Relaxed structures: Fm-3m NaBr(100) on I4/mmm Ba2ZrO4(001)

5 cells of NaBr(100) on 5 of Ba2ZrO4(001), with [03-1] along [2-10]; the film is strained by +0.4% and +0.4% in the plane and +0.1% along its normal. The learned potential PET-MAD placed the film on the substrate, for up to three pairs of terminations. DFT then relaxed up to 6 Å on each side of the interface, with the rest of the substrate held and the rest of the film rigid, and the same atoms of each slab alone.

The interface (30 Ba, 35 Br, 35 Na, 60 O and 15 Zr atoms), relaxed in r2SCAN+rVV10:
175
Lattice="4.1816 8.3632 0 -8.3632 4.1816 0 0 0 51.84" pbc="T T F"
O -4.193 4.186 6.649
O -0.012 4.186 6.649
O -4.193 8.367 6.649
O -0.012 8.367 6.649
O 4.17 8.367 6.649
Ba -2.087 2.093 6.767
Ba -6.269 6.275 6.767
Ba -2.087 6.275 6.767
Ba 2.094 6.275 6.767
Ba -2.087 10.457 6.767
Zr -0.003 0.002 8.713
O -4.188 2.093 8.719
O -0.007 2.093 8.719
O -6.277 4.179 8.716
Zr -4.185 4.184 8.713
O -2.095 4.179 8.716
Zr -0.003 4.184 8.713
O 2.086 4.179 8.716
O -4.188 6.275 8.719
O -0.007 6.275 8.719
Zr -4.185 8.366 8.713
O -2.095 8.36 8.716
Zr -0.003 8.366 8.713
O 2.086 8.36 8.716
O -4.188 10.457 8.719
Ba -2.094 2.091 10.722
Ba -6.276 6.273 10.722
Ba -2.094 6.273 10.722
Ba 2.088 6.273 10.722
Ba -2.094 10.454 10.722
O -0.005 0.008 10.863
O -4.187 4.19 10.863
O -0.005 4.19 10.863
O -4.187 8.371 10.863
O -0.005 8.371 10.863
O -2.091 2.091 13.326
O -6.272 6.272 13.326
O -2.091 6.272 13.326
O 2.091 6.272 13.326
O -2.091 10.454 13.326
Ba 0 0 13.462
Ba -4.182 4.182 13.462
Ba 0 4.182 13.462
Ba -4.182 8.363 13.462
Ba 0 8.363 13.462
O -4.182 2.091 15.445
Zr -2.091 2.091 15.445
O 0 2.091 15.445
O -6.272 4.182 15.445
O -2.091 4.182 15.445
O 2.091 4.182 15.445
Zr -6.272 6.272 15.445
O -4.182 6.272 15.445
Zr -2.091 6.272 15.445
O 0 6.272 15.445
Zr 2.091 6.272 15.445
O -2.091 8.363 15.445
O 2.091 8.363 15.445
O -4.182 10.454 15.445
Zr -2.091 10.454 15.445
Ba 0 0 17.427
Ba -4.182 4.182 17.427
Ba 0 4.182 17.427
Ba -4.182 8.363 17.427
Ba 0 8.363 17.427
O -2.091 2.091 17.563
O -6.272 6.272 17.563
O -2.091 6.272 17.563
O 2.091 6.272 17.563
O -2.091 10.454 17.563
O -0.039 0.039 20.024
O -4.141 4.226 20.021
O -4.223 8.325 20.026
O 0.045 8.321 20.021
O 0.006 4.182 20.117
Ba -2.077 2.084 20.174
Ba -6.267 6.285 20.175
Ba -2.096 6.26 20.174
Ba 2.079 6.276 20.175
Ba -2.094 10.453 20.163
O -4.17 2.103 22.082
O -6.284 4.193 22.09
O -2.078 8.351 22.086
O -4.193 10.442 22.096
Zr -4.192 4.177 22.162
Zr 0 4.182 22.242
O -4.183 6.272 22.168
Zr -4.17 8.366 22.169
Zr -0.004 8.374 22.163
O 2.092 8.364 22.168
Zr -4.178 12.533 22.167
O -0.007 2.091 22.268
O -2.091 4.191 22.261
O 0.012 6.274 22.266
O -6.271 8.353 22.275
Ba -2.096 2.041 24.132
Ba -6.228 6.262 24.133
Ba -2.143 6.27 24.133
Ba 2.089 6.321 24.134
Ba -2.089 10.454 24.132
O -4.343 4.2 24.212
O -4.001 8.335 24.219
O 0.026 8.538 24.212
O -4.202 12.384 24.218
O -0.006 4.19 24.372
Na -0.016 4.205 26.668
Br -0.471 1.355 27.392
Br -2.88 4.669 27.392
Br 0.431 7.072 27.388
Br -5.527 7.949 27.388
Br -2.11 10.491 27.527
Na -5.777 4.999 27.621
Na 3.381 6.828 27.607
Na -2.634 7.619 27.593
Na 0.761 9.972 27.609
Na -0.429 1.355 30.393
Br -0.021 4.216 30.437
Na -2.882 4.626 30.39
Br -5.85 5.041 30.447
Br 3.337 6.753 30.441
Na 0.384 7.079 30.387
Br -2.557 7.576 30.436
Na -5.521 7.994 30.389
Br 0.802 10.046 30.442
Na -2.112 10.488 30.494
Br -0.44 1.29 33.377
Na -3.367 1.708 33.377
Na -0.022 4.218 33.377
Br -2.949 4.636 33.377
Na -5.876 5.054 33.377
Na 3.323 6.726 33.377
Br 0.396 7.145 33.377
Na -2.531 7.563 33.377
Br -5.458 7.981 33.377
Br -2.113 10.49 33.377
Na -0.44 1.29 36.325
Br -3.367 1.708 36.325
Br -0.022 4.218 36.325
Na -2.949 4.636 36.325
Br -5.876 5.054 36.325
Br 3.323 6.726 36.325
Na 0.396 7.145 36.325
Br -2.531 7.563 36.325
Na -5.458 7.981 36.325
Na -2.113 10.49 36.325
Br -0.44 1.29 39.272
Na -3.367 1.708 39.272
Na -0.022 4.218 39.272
Br -2.949 4.636 39.272
Na -5.876 5.054 39.272
Na 3.323 6.726 39.272
Br 0.396 7.145 39.272
Na -2.531 7.563 39.272
Br -5.458 7.981 39.272
Br -2.113 10.49 39.272
Na -0.428 1.295 42.238
Br -3.365 1.706 42.203
Br -0.019 4.215 42.203
Na -2.937 4.64 42.238
Br -5.874 5.052 42.203
Br 3.326 6.724 42.203
Na 0.408 7.149 42.238
Br -2.528 7.561 42.203
Na -5.446 7.985 42.238
Na -2.101 10.494 42.238
Na -3.361 1.707 45.098
Na -0.016 4.216 45.098
Na -5.87 5.053 45.098
Na 3.329 6.725 45.098
Na -2.525 7.562 45.098
Br -0.435 1.286 45.227
Br -2.944 4.632 45.227
Br 0.401 7.141 45.227
Br -5.453 7.977 45.227
Br -2.108 10.486 45.227

The strained slab of Fm-3m NaBr(100) alone (35 Br and 35 Na atoms), relaxed in r2SCAN+rVV10:
70
Lattice="4.1816 8.3632 0 -8.3632 4.1816 0 0 0 32" pbc="T T F"
Br -0.436 1.293 7.107
Br -2.944 4.633 7.107
Br 0.397 7.147 7.099
Br -5.454 7.984 7.103
Br -2.105 10.492 7.107
Na -3.365 1.708 7.235
Na -0.015 4.227 7.23
Na -5.868 5.056 7.232
Na 3.329 6.731 7.232
Na -2.524 7.568 7.228
Na -0.438 1.291 10.079
Br -3.367 1.704 10.122
Br -0.021 4.224 10.121
Na -2.949 4.634 10.083
Br -5.878 5.052 10.121
Br 3.32 6.728 10.121
Na 0.393 7.139 10.081
Br -2.535 7.562 10.121
Na -5.458 7.981 10.082
Na -2.11 10.49 10.081
Br -0.446 1.293 13.052
Na -3.373 1.711 13.052
Na -0.028 4.22 13.052
Br -2.955 4.638 13.052
Na -5.882 5.056 13.052
Na 3.317 6.729 13.052
Br 0.39 7.147 13.052
Na -2.537 7.565 13.052
Br -5.464 7.983 13.052
Br -2.119 10.492 13.052
Na -0.446 1.293 15.999
Br -3.373 1.711 15.999
Br -0.028 4.22 15.999
Na -2.955 4.638 15.999
Br -5.882 5.056 15.999
Br 3.317 6.729 15.999
Na 0.39 7.147 15.999
Br -2.537 7.565 15.999
Na -5.464 7.983 15.999
Na -2.119 10.492 15.999
Br -0.446 1.293 18.946
Na -3.373 1.711 18.946
Na -0.028 4.22 18.946
Br -2.955 4.638 18.946
Na -5.882 5.056 18.946
Na 3.317 6.729 18.946
Br 0.39 7.147 18.946
Na -2.537 7.565 18.946
Br -5.464 7.983 18.946
Br -2.119 10.492 18.946
Na -0.434 1.297 21.913
Br -3.371 1.709 21.878
Br -0.025 4.218 21.878
Na -2.943 4.642 21.913
Br -5.88 5.054 21.878
Br 3.32 6.727 21.878
Na 0.402 7.151 21.913
Br -2.534 7.563 21.878
Na -5.452 7.987 21.913
Na -2.107 10.496 21.913
Na -3.367 1.71 24.773
Na -0.022 4.219 24.773
Na -5.876 5.055 24.773
Na 3.323 6.728 24.773
Na -2.531 7.564 24.773
Br -0.441 1.289 24.901
Br -2.95 4.634 24.901
Br 0.395 7.143 24.901
Br -5.459 7.979 24.901
Br -2.114 10.488 24.901
